Relaxed structures: P4/nmm BiOBr(001) on I-42d CuInSe2(110)

6 cells of BiOBr(001) on 2 of CuInSe2(110), with [100] along [1-10]; the film is strained by +4.2% and −1.4% in the plane and −1.6% along its normal. The learned potential PET-MAD placed the film on the substrate, for up to three pairs of terminations. DFT then relaxed up to 6 Å on each side of the interface, with the rest of the substrate held and the rest of the film rigid, and the same atoms of each slab alone.

The interface (36 Bi, 36 Br, 22 Cu, 22 In, 36 O and 44 Se atoms), relaxed in r2SCAN+rVV10:
196
Lattice="4.7131 6.689 0 -9.4933 6.689 0 0 0 60.48" pbc="T T F"
Se -6.941 7.616 7.791
Se 0.162 7.616 7.791
Se -2.388 4.078 7.958
Se -4.778 10.767 7.958
In -9.012 6.515 8.662
In -1.908 6.515 8.662
Cu -6.826 9.763 8.679
Cu 0.277 9.763 8.679
Cu -6.184 6.815 9.9
Cu 0.919 6.815 9.9
Se -5.91 4.343 10.003
Se 1.193 4.343 10.003
In -1.187 3.265 10.105
In -3.577 9.954 10.105
Se -3.761 7.378 10.235
Se 3.342 7.378 10.235
Se -7.209 7.451 12.004
Se -0.106 7.451 12.004
In -4.744 3.377 12.127
In 2.359 3.377 12.127
Cu -2.399 6.683 12.111
Cu 4.705 6.683 12.111
Se -2.302 4.273 12.261
Se -4.692 10.962 12.261
Se -1.115 0.937 14.052
Se -3.506 7.626 14.052
Cu -1.195 3.345 14.175
In -5.942 6.689 14.175
In 1.161 6.689 14.175
Cu -3.585 10.034 14.175
Se 1.099 4.08 14.299
Se -1.291 10.769 14.299
Se -2.453 4.08 16.098
Se -4.843 10.769 16.098
In 0 0 16.221
Cu -4.747 3.344 16.221
Cu 2.357 3.344 16.221
In -2.39 6.689 16.221
Se -7.057 7.626 16.345
Se 0.046 7.626 16.345
Se -5.862 4.282 18.143
Se 1.241 4.282 18.143
In -1.195 3.345 18.267
Cu -5.942 6.689 18.267
Cu 1.161 6.689 18.267
In -3.585 10.034 18.267
Se -3.648 7.424 18.39
Se 3.455 7.424 18.39
Se -7.199 7.424 20.189
Se -0.096 7.424 20.189
Cu 0 0 20.312
In -4.747 3.344 20.312
In 2.357 3.344 20.312
Cu -2.39 6.689 20.312
Se -2.31 4.282 20.436
Se -4.701 10.971 20.436
Se -1.115 0.937 22.235
Se -3.506 7.626 22.235
Cu -1.195 3.345 22.358
In -5.942 6.689 22.358
In 1.161 6.689 22.358
Cu -3.585 10.034 22.358
Se 1.099 4.08 22.482
Se -1.291 10.769 22.482
Se -4.887 10.79 24.239
Se -2.418 4.043 24.291
In -2.369 6.649 24.37
In 4.662 6.703 24.428
Cu 0.008 9.992 24.369
Cu 2.307 3.4 24.471
Se -7.117 7.67 24.496
Se 0.062 7.593 24.558
Se -5.859 4.373 26.194
In -3.511 10.032 26.322
Se 1.235 4.354 26.416
Se -3.758 7.446 26.423
In -1.18 3.356 26.507
Cu -6.109 6.778 26.485
Se 3.39 7.429 26.613
Cu 1.021 6.793 26.669
Cu -9.105 6.453 27.885
Cu -2.159 6.576 27.872
In -6.78 9.613 28.005
In 0.078 9.842 28.098
Se -4.58 10.863 28.521
Se -2.408 4.345 28.577
Se -7.033 7.197 28.615
Se -0.159 7.413 28.639
Br -1.185 10.824 31.005
Br -3.586 7.498 31.124
Br -6.829 9.818 31.226
Br -0.379 5.22 31.308
Br 1.997 8.597 31.281
Br -4.494 13.112 31.291
Bi -3.179 4.726 32.717
Bi -6.355 6.961 32.702
Bi -0.837 8.051 32.706
Bi -4.011 10.298 32.712
Bi -0.057 2.499 32.781
Bi 2.327 5.857 32.779
O -4.786 5.843 33.945
O -2.026 6.402 33.908
O -5.177 8.625 33.882
O -2.42 9.184 33.945
O 0.321 9.756 33.897
O -2.803 11.955 33.878
O -1.635 3.623 34.011
O 1.151 4.164 33.985
O 0.718 6.973 34.009
O 3.5 7.515 33.991
O -7.909 8.047 33.991
O -5.559 11.39 33.994
Bi -3.602 7.515 35.145
Bi -1.243 10.856 35.147
Bi -0.437 5.29 35.198
Bi 1.896 8.639 35.197
Bi -6.76 9.734 35.188
Bi -4.386 13.079 35.178
Br -0.034 2.496 36.686
Br -3.198 4.725 36.686
Br 2.323 5.84 36.686
Br -6.363 6.955 36.686
Br -0.842 8.07 36.686
Br -4.006 10.3 36.686
Br -0.44 5.282 39.206
Br -3.604 7.511 39.206
Br 1.917 8.626 39.206
Br -6.769 9.741 39.206
Br -1.248 10.856 39.206
Br -4.412 13.086 39.206
Bi -0.038 2.497 40.725
Bi -3.202 4.726 40.725
Bi 2.319 5.841 40.725
Bi -6.366 6.956 40.725
Bi -0.845 8.071 40.725
Bi -4.01 10.3 40.725
O 1.141 4.167 41.927
O -2.023 6.397 41.927
O 3.498 7.511 41.927
O -5.188 8.626 41.927
O 0.333 9.741 41.927
O -2.831 11.971 41.927
O -1.619 3.612 41.98
O -4.784 5.841 41.98
O 0.737 6.956 41.98
O -7.948 8.071 41.98
O -2.427 9.186 41.98
O -5.591 11.415 41.98
Bi -0.437 5.288 43.182
Bi -3.601 7.517 43.182
Bi 1.92 8.632 43.182
Bi -6.766 9.747 43.182
Bi -1.245 10.862 43.182
Bi -4.409 13.092 43.182
Br -0.034 2.496 44.7
Br -3.198 4.725 44.7
Br 2.323 5.84 44.7
Br -6.363 6.955 44.7
Br -0.842 8.07 44.7
Br -4.006 10.3 44.7
Br -0.44 5.282 47.22
Br -3.604 7.511 47.22
Br 1.917 8.626 47.22
Br -6.769 9.741 47.22
Br -1.248 10.856 47.22
Br -4.412 13.086 47.22
Bi -0.042 2.495 48.737
Bi -3.206 4.725 48.737
Bi 2.315 5.84 48.737
Bi -6.37 6.954 48.737
Bi -0.849 8.069 48.737
Bi -4.014 10.299 48.737
O 1.141 4.166 49.935
O -2.023 6.396 49.935
O 3.497 7.51 49.935
O -5.188 8.625 49.935
O 0.333 9.74 49.935
O -2.831 11.97 49.935
O -1.622 3.609 49.99
O -4.786 5.838 49.99
O 0.735 6.953 49.99
O -7.95 8.068 49.99
O -2.429 9.183 49.99
O -5.594 11.413 49.99
Bi -0.441 5.284 51.184
Bi -3.606 7.513 51.184
Bi 1.915 8.628 51.184
Bi -6.77 9.743 51.184
Bi -1.249 10.858 51.184
Bi -4.413 13.088 51.184
Br -0.036 2.492 52.754
Br -3.2 4.722 52.754
Br 2.321 5.836 52.754
Br -6.365 6.951 52.754
Br -0.844 8.066 52.754
Br -4.008 10.296 52.754

The strained slab of P4/nmm BiOBr(001) alone (36 Bi, 36 Br and 36 O atoms), relaxed in r2SCAN+rVV10:
108
Lattice="4.7131 6.689 0 -9.4933 6.689 0 0 0 35.84" pbc="T T F"
Br -0.441 5.283 7.124
Br -3.606 7.513 7.127
Br 1.914 8.627 7.123
Br -6.771 9.741 7.124
Br -1.25 10.858 7.123
Br -4.413 13.086 7.122
Bi -0.036 2.508 8.69
Bi -3.201 4.735 8.689
Bi 2.323 5.853 8.689
Bi -6.363 6.968 8.689
Bi -0.844 8.08 8.689
Bi -4.006 10.312 8.69
O -1.622 3.615 9.938
O 1.14 4.174 9.882
O -4.786 5.847 9.937
O -2.024 6.402 9.881
O 0.735 6.958 9.938
O 3.498 7.517 9.881
O -7.949 8.075 9.939
O -5.189 8.633 9.882
O -2.428 9.189 9.938
O 0.332 9.746 9.882
O -5.593 11.42 9.938
O -2.83 11.977 9.88
Bi -0.441 5.293 11.137
Bi -3.605 7.522 11.135
Bi 1.916 8.638 11.135
Bi -6.769 9.755 11.135
Bi -1.249 10.867 11.135
Bi -4.413 13.097 11.136
Br -0.038 2.497 12.65
Br -3.203 4.726 12.65
Br 2.318 5.841 12.65
Br -6.367 6.956 12.65
Br -0.846 8.071 12.65
Br -4.01 10.301 12.65
Br -0.444 5.283 15.17
Br -3.608 7.513 15.17
Br 1.913 8.627 15.17
Br -6.773 9.742 15.17
Br -1.252 10.857 15.17
Br -4.416 13.087 15.17
Bi -0.042 2.498 16.69
Bi -3.206 4.727 16.69
Bi 2.315 5.842 16.69
Bi -6.37 6.957 16.69
Bi -0.849 8.072 16.69
Bi -4.014 10.301 16.69
O -1.623 3.613 17.944
O 1.137 4.168 17.892
O -4.788 5.842 17.944
O -2.027 6.398 17.892
O 0.733 6.957 17.944
O 3.494 7.513 17.892
O -7.952 8.072 17.944
O -5.192 8.627 17.892
O -2.431 9.187 17.944
O 0.329 9.742 17.892
O -5.596 11.417 17.944
O -2.835 11.972 17.892
Bi -0.441 5.289 19.146
Bi -3.605 7.518 19.146
Bi 1.916 8.633 19.146
Bi -6.77 9.748 19.146
Bi -1.249 10.863 19.146
Bi -4.413 13.093 19.146
Br -0.038 2.497 20.664
Br -3.203 4.726 20.664
Br 2.318 5.841 20.664
Br -6.367 6.956 20.664
Br -0.846 8.071 20.664
Br -4.01 10.301 20.664
Br -0.444 5.283 23.184
Br -3.608 7.513 23.184
Br 1.913 8.627 23.184
Br -6.773 9.742 23.184
Br -1.252 10.857 23.184
Br -4.416 13.087 23.184
Bi -0.046 2.496 24.701
Bi -3.21 4.726 24.701
Bi 2.311 5.841 24.701
Bi -6.375 6.955 24.701
Bi -0.854 8.07 24.701
Bi -4.018 10.3 24.701
O 1.137 4.167 25.899
O -2.028 6.397 25.899
O 3.493 7.511 25.899
O -5.192 8.626 25.899
O 0.329 9.741 25.899
O -2.835 11.971 25.899
O -1.626 3.61 25.955
O -4.79 5.84 25.955
O 0.731 6.954 25.955
O -7.955 8.069 25.955
O -2.434 9.184 25.955
O -5.598 11.414 25.955
Bi -0.445 5.285 27.148
Bi -3.61 7.515 27.148
Bi 1.911 8.63 27.148
Bi -6.774 9.744 27.148
Bi -1.253 10.859 27.148
Bi -4.418 13.089 27.148
Br -0.04 2.493 28.718
Br -3.204 4.723 28.718
Br 2.317 5.838 28.718
Br -6.369 6.952 28.718
Br -0.848 8.067 28.718
Br -4.012 10.297 28.718
